Relaxed structures: P212121 GeF2(100) on C2/m MgV2O6(001)

2 cells of GeF2(100) on 5 of MgV2O6(001), with [010] along [110]; the film is strained by +4.1% and −4.9% in the plane and +1.3% along its normal. The learned potential PET-MAD placed the film on the substrate, for up to three pairs of terminations. DFT then relaxed up to 6 Å on each side of the interface, with the rest of the substrate held and the rest of the film rigid, and the same atoms of each slab alone.

The interface (72 F, 36 Ge, 15 Mg, 90 O and 30 V atoms), relaxed in r2SCAN+rVV10:
243
Lattice="-1.7344 4.6212 0 -15.6096 -4.6212 0 0 0 53.76" pbc="T T F"
O -13.874 -3.571 6.799
O -12.14 1.05 6.799
O -8.671 1.05 6.799
O -5.202 1.05 6.799
O -1.734 1.05 6.799
V -15.606 -3.336 7.446
V -12.138 -3.336 7.446
V -10.403 1.285 7.446
V -6.934 1.285 7.446
V -3.466 1.285 7.446
O -15.605 -1.784 7.924
O -12.136 -1.784 7.924
O -8.668 -1.784 7.924
O -6.933 2.837 7.924
O -3.464 2.837 7.924
O -15.607 -4.252 8.846
O -13.872 0.369 8.846
O -10.403 0.369 8.846
O -6.934 0.369 8.846
O -3.466 0.369 8.846
Mg -15.613 -0.683 9.609
Mg -12.144 -0.683 9.609
Mg -8.675 -0.683 9.609
Mg -5.206 -0.683 9.609
Mg -3.472 3.938 9.609
O -13.874 -1.818 10.313
O -10.405 -1.818 10.313
O -6.936 -1.818 10.313
O -5.202 2.803 10.313
O -1.733 2.803 10.313
O -15.608 0.354 11.351
O -12.14 0.354 11.351
O -8.671 0.354 11.351
O -5.202 0.354 11.351
O -1.733 0.354 11.351
V -13.873 -2.647 11.757
V -10.405 -2.647 11.757
V -8.67 1.974 11.757
V -5.201 1.974 11.757
V -1.733 1.974 11.757
O -15.61 -2.397 12.302
O -12.141 -2.397 12.302
O -8.672 -2.397 12.302
O -6.938 2.224 12.302
O -3.469 2.224 12.302
O -13.875 -0.957 13.051
O -10.406 -0.958 13.051
O -6.938 -0.957 13.051
O -3.469 -0.958 13.051
O -1.734 3.664 13.051
V -15.61 -0.694 13.585
V -12.141 -0.694 13.585
V -8.672 -0.694 13.585
V -5.203 -0.694 13.585
V -3.469 3.927 13.585
O -13.875 -3.685 13.98
O -12.141 0.936 13.98
O -8.672 0.936 13.98
O -5.203 0.936 13.98
O -1.734 0.936 13.98
O -15.61 -1.525 15.042
O -12.141 -1.525 15.042
O -8.672 -1.525 15.042
O -5.203 -1.525 15.042
O -3.469 3.097 15.042
Mg -13.875 -2.659 15.715
Mg -10.406 -2.659 15.715
Mg -8.672 1.963 15.715
Mg -5.203 1.963 15.715
Mg -1.734 1.963 15.715
O -15.61 -3.792 16.389
O -13.875 0.829 16.389
O -10.406 0.829 16.389
O -6.938 0.829 16.389
O -3.469 0.829 16.389
O -13.875 -1.632 17.45
O -10.406 -1.632 17.45
O -6.938 -1.632 17.45
O -5.203 2.989 17.45
O -1.734 2.989 17.45
V -13.875 -0.001 17.846
V -10.406 -0.001 17.846
V -6.938 -0.001 17.846
V -3.469 -0.001 17.846
V -1.734 4.62 17.846
O -15.61 0.262 18.38
O -12.141 0.262 18.38
O -8.672 0.262 18.38
O -5.203 0.262 18.38
O -1.734 0.262 18.38
O -15.61 -2.92 19.128
O -12.141 -2.92 19.128
O -10.406 1.701 19.128
O -6.938 1.701 19.128
O -3.469 1.701 19.128
V -8.669 1.959 19.645
V -5.202 1.975 19.636
V -13.876 -2.674 19.715
V -10.409 -2.701 19.698
V -1.734 1.973 19.677
O -6.928 -1.036 20.022
O -3.48 -1.021 20.015
O -10.405 -1.076 20.088
O -1.729 3.583 20.113
O -13.877 -1.071 20.18
O -12.141 1.087 21.144
O -8.649 1.114 21.085
O -5.211 1.147 21.085
O -1.749 1.128 21.113
O -13.875 -3.518 21.155
Mg -6.889 -0.008 21.74
Mg -3.507 -0.004 21.744
Mg -10.318 -0.019 21.776
Mg -0.06 0.006 21.888
Mg -13.966 -0.033 21.967
O -5.206 -1.14 22.444
O -8.46 -1.205 22.468
O -3.63 3.478 22.456
O -11.915 -1.076 22.735
O -15.697 -0.963 22.786
O -10.106 0.963 23.486
O -6.922 1.025 23.454
O -3.637 1.001 23.465
O -15.904 -3.54 23.582
O -13.673 1.076 23.683
V -8.36 -2.08 23.889
V -6.924 2.601 23.866
V -3.703 2.583 23.873
V -16.114 -1.992 24.091
V -11.591 -1.996 24.084
O -9.958 -1.782 24.648
O -5.323 2.87 24.633
O -2.17 2.94 24.648
O -6.784 -1.741 24.662
O -15.147 -1.758 25.487
F -12.607 -1.479 25.465
Ge -13.989 -2.969 26.291
Ge -4.853 0.189 26.418
F -3.76 1.656 26.655
F -10.52 1.595 27.131
F -11.415 -3.219 27.241
F -2.777 4.143 27.399
F -3.703 -0.851 27.599
F -14.052 -1.973 27.838
F -5.894 0.657 27.852
Ge -11.726 0.746 28.138
Ge -3.758 3.096 28.428
Ge -7.811 1.773 28.607
Ge -15.613 -0.582 28.659
F -8.499 0.053 28.946
F -16.502 -2.176 29.049
F -10.07 -2.165 29.427
F -2.323 0.283 29.698
F -7.514 -2.158 30.027
F -15.315 -4.349 30.105
F -14.549 -0.746 30.135
F -6.742 1.665 30.091
Ge -9.004 -1.186 30.598
Ge -1.161 1.183 30.813
Ge -12.955 -2.286 30.939
Ge -5.151 0.052 30.945
F -12.007 -0.791 31.534
F -4.193 1.536 31.567
F -10.824 1.518 31.982
F -3.007 3.842 31.989
F -11.714 -3.318 32.288
F -3.909 -1.008 32.288
F -14.126 -2.168 32.361
F -6.337 0.163 32.353
Ge -15.815 -0.517 33.164
Ge -11.902 0.636 33.176
Ge -8.01 1.794 33.164
Ge -4.098 2.946 33.176
F -8.932 0.323 33.892
F -1.127 2.633 33.892
F -10.163 -1.947 34.132
F -2.358 0.364 34.132
F -15.326 -4.087 34.526
F -7.521 -1.776 34.526
F -14.62 -0.528 34.554
F -6.816 1.782 34.554
Ge -12.968 -2.262 35.406
Ge -9.068 -1.102 35.394
Ge -5.163 0.049 35.406
Ge -1.264 1.209 35.394
F -12.046 -0.797 36.133
F -4.242 1.514 36.133
F -10.809 1.473 36.382
F -3.005 3.783 36.382
F -11.714 -3.318 36.756
F -14.179 -2.25 36.783
F -3.909 -1.008 36.756
F -6.375 0.06 36.783
Ge -15.815 -0.517 37.632
Ge -11.902 0.636 37.643
Ge -8.01 1.794 37.632
Ge -4.098 2.946 37.643
F -8.932 0.323 38.36
F -1.127 2.633 38.36
F -10.163 -1.947 38.6
F -2.358 0.364 38.6
F -15.326 -4.087 38.994
F -7.521 -1.776 38.994
F -14.62 -0.528 39.021
F -6.816 1.782 39.021
Ge -12.968 -2.262 39.873
Ge -9.068 -1.102 39.861
Ge -5.163 0.049 39.873
Ge -1.264 1.209 39.861
F -12.046 -0.797 40.6
F -4.242 1.514 40.6
F -10.809 1.473 40.849
F -3.005 3.783 40.849
F -14.183 -2.177 41.222
F -6.378 0.134 41.222
F -11.694 -3.276 41.316
F -3.889 -0.966 41.316
Ge -11.883 0.596 42.096
Ge -4.078 2.907 42.096
Ge -15.79 -0.476 42.328
Ge -7.985 1.834 42.328
F -16.481 -2.117 42.974
F -8.676 0.194 42.974
F -10.016 -1.985 43.485
F -14.423 -0.546 43.525
F -2.211 0.326 43.485
F -6.618 1.764 43.525
F -15.187 -4.27 43.889
F -7.383 -1.959 43.889
Ge -12.962 -2.257 44.612
Ge -8.908 -1.059 44.613
Ge -5.158 0.053 44.612
Ge -1.103 1.252 44.613
F -12.084 -0.577 45.218
F -4.279 1.733 45.218
F -14.175 -2.07 45.882
F -6.37 0.241 45.882
F -11.74 -3.088 46.111
F -3.935 -0.777 46.111
F -10.839 1.557 46.051
F -3.034 3.867 46.051
Ge -12.082 0.494 46.827
Ge -4.277 2.805 46.827

The strained slab of P212121 GeF2(100) alone (72 F and 36 Ge atoms), relaxed in r2SCAN+rVV10:
108
Lattice="-1.7344 4.6212 0 -15.6096 -4.6212 0 0 0 34.56" pbc="T T F"
Ge -12.761 -2.355 7.069
Ge -4.948 -0.053 7.081
F -12.025 -0.683 7.433
F -4.204 1.612 7.46
F -10.751 1.568 8.152
F -2.946 3.874 8.162
F -14.084 -2.052 8.264
F -6.271 0.248 8.274
F -11.694 -3.161 8.471
F -3.886 -0.854 8.49
Ge -11.789 0.571 9.17
Ge -3.978 2.882 9.186
Ge -15.815 -0.579 9.339
Ge -8.013 1.716 9.341
F -8.816 0.062 9.8
F -1.007 2.389 9.799
F -10.175 -2.114 10.507
F -2.361 0.215 10.502
F -14.621 -0.746 10.71
F -6.824 1.544 10.716
F -15.33 -4.384 10.78
F -7.535 -2.092 10.778
Ge -9.005 -1.146 11.518
Ge -1.195 1.182 11.518
Ge -12.918 -2.294 11.715
Ge -5.122 0.013 11.725
F -11.998 -0.792 12.334
F -4.198 1.518 12.339
F -10.773 1.484 12.799
F -2.971 3.804 12.799
F -11.706 -3.327 13.08
F -14.125 -2.134 13.099
F -3.901 -1.016 13.08
F -6.328 0.163 13.112
Ge -15.806 -0.525 13.956
Ge -11.894 0.627 13.967
Ge -8.002 1.785 13.956
Ge -4.09 2.938 13.967
F -8.924 0.314 14.683
F -1.119 2.625 14.683
F -10.155 -1.955 14.923
F -2.35 0.355 14.923
F -15.318 -4.096 15.317
F -7.513 -1.785 15.317
F -14.612 -0.537 15.345
F -6.808 1.773 15.345
Ge -12.96 -2.271 16.197
Ge -9.06 -1.111 16.185
Ge -5.155 0.04 16.197
Ge -1.256 1.2 16.185
F -12.038 -0.806 16.924
F -4.234 1.505 16.924
F -10.801 1.464 17.173
F -2.997 3.774 17.173
F -11.706 -3.327 17.547
F -3.901 -1.016 17.547
F -14.171 -2.259 17.574
F -6.367 0.052 17.574
Ge -15.806 -0.525 18.423
Ge -11.894 0.627 18.434
Ge -8.002 1.785 18.423
Ge -4.09 2.938 18.434
F -8.924 0.314 19.151
F -1.119 2.625 19.151
F -10.155 -1.955 19.391
F -2.35 0.355 19.391
F -15.318 -4.096 19.785
F -7.513 -1.785 19.785
F -14.612 -0.537 19.812
F -6.808 1.773 19.812
Ge -12.96 -2.271 20.665
Ge -9.06 -1.111 20.652
Ge -5.155 0.04 20.665
Ge -1.256 1.2 20.652
F -12.038 -0.806 21.391
F -4.234 1.505 21.391
F -10.801 1.464 21.641
F -2.997 3.774 21.641
F -14.175 -2.186 22.013
F -6.37 0.125 22.013
F -11.686 -3.285 22.107
F -3.881 -0.975 22.107
Ge -11.874 0.587 22.887
Ge -4.07 2.898 22.887
Ge -15.781 -0.485 23.119
Ge -7.977 1.825 23.119
F -16.473 -2.125 23.765
F -8.668 0.185 23.765
F -10.008 -1.993 24.276
F -14.415 -0.555 24.316
F -2.203 0.317 24.276
F -6.61 1.755 24.316
F -15.179 -4.279 24.68
F -7.375 -1.968 24.68
Ge -12.954 -2.266 25.403
Ge -8.9 -1.068 25.404
Ge -5.149 0.045 25.403
Ge -1.095 1.243 25.404
F -12.076 -0.586 26.009
F -4.271 1.725 26.009
F -14.167 -2.079 26.673
F -6.362 0.232 26.673
F -10.831 1.548 26.842
F -3.026 3.858 26.842
F -11.732 -3.097 26.902
F -3.927 -0.786 26.902
Ge -12.074 0.485 27.618
Ge -4.269 2.796 27.618
